Relaxed surfaces of CdCuAgSiTe4 (I-4)

Miller indices refer to the conventional cell with roughly a = 6.2 Å, c = 11.9 Å. A slab's termination, or an adsorbate's site, needn't be the most stable one. Unless it was free, the lattice is the bulk crystal's, which may come from another functional.

A (102) slab (8 Ag, 8 Cd, 8 Cu, 8 Si and 32 Te atoms), relaxed in r2SCAN+rVV10 with the first 18 atoms held:
64
Lattice="6.2747 0 0 0 17.2716 0 0 0 29.7887" pbc="T T F"
Te 1.572 12.444 11.811
Te 4.703 10.481 13.667
Ag 0 3.835 13.805
Te 4.488 5.981 13.796
Cd 0 8.153 13.805
Si 0 12.471 13.805
Te 4.924 14.622 13.791
Cu 0 16.789 13.805
Te 4.709 1.529 13.966
Te 1.565 16.838 15.822
Te 1.787 3.706 15.947
Si 3.137 1.556 15.961
Cu 3.137 5.874 15.961
Ag 3.137 10.191 15.961
Te 1.351 12.337 15.952
Cd 3.137 14.509 15.961
Te 1.572 7.885 16.122
Te 4.703 5.922 17.978
Te 1.077 4.2 6.834
Te 1.56 8.697 7.111
Te 1.74 12.769 7.208
Te 1.311 16.963 7.363
Cd 2.571 6.12 7.932
Ag 2.49 2.158 7.989
Si 2.74 10.643 7.961
Cu 2.639 14.955 8.034
Cu 0.383 3.924 9.239
Te 4.918 1.964 9.398
Si 6.234 17.065 9.433
Ag 0.046 8.192 9.465
Te 4.613 10.49 9.54
Cd 0.02 12.834 9.492
Te 4.665 15.054 9.467
Te 4.754 5.918 9.63
Te 1.556 4.131 11.504
Cd 3.176 1.812 11.591
Si 3.181 6.084 11.63
Te 1.805 8.244 11.625
Te 1.3 16.971 11.62
Cu 3.145 10.418 11.658
Ag 3.043 14.811 11.709
Te 4.474 1.451 18.14
Cd 6.27 3.614 18.062
Si 0.017 7.922 18.126
Te 4.87 10.022 18.122
Cu 0.002 12.154 18.138
Ag 6.2 16.534 18.086
Te 4.699 14.187 18.281
Te 1.6 12.157 20.132
Te 1.832 16.426 20.138
Ag 3.206 5.784 20.322
Te 1.335 7.848 20.276
Si 3.086 14.188 20.264
Cu 3.149 1.339 20.355
Te 1.564 3.39 20.433
Cd 3.393 9.913 20.574
Cd 5.817 16.306 21.632
Si 5.779 3.49 21.806
Cu 5.657 7.713 21.878
Ag 5.774 11.802 21.884
Te 4.603 1.425 22.489
Te 4.312 14.154 22.45
Te 4.745 5.507 22.661
Te 4.584 9.648 23.006
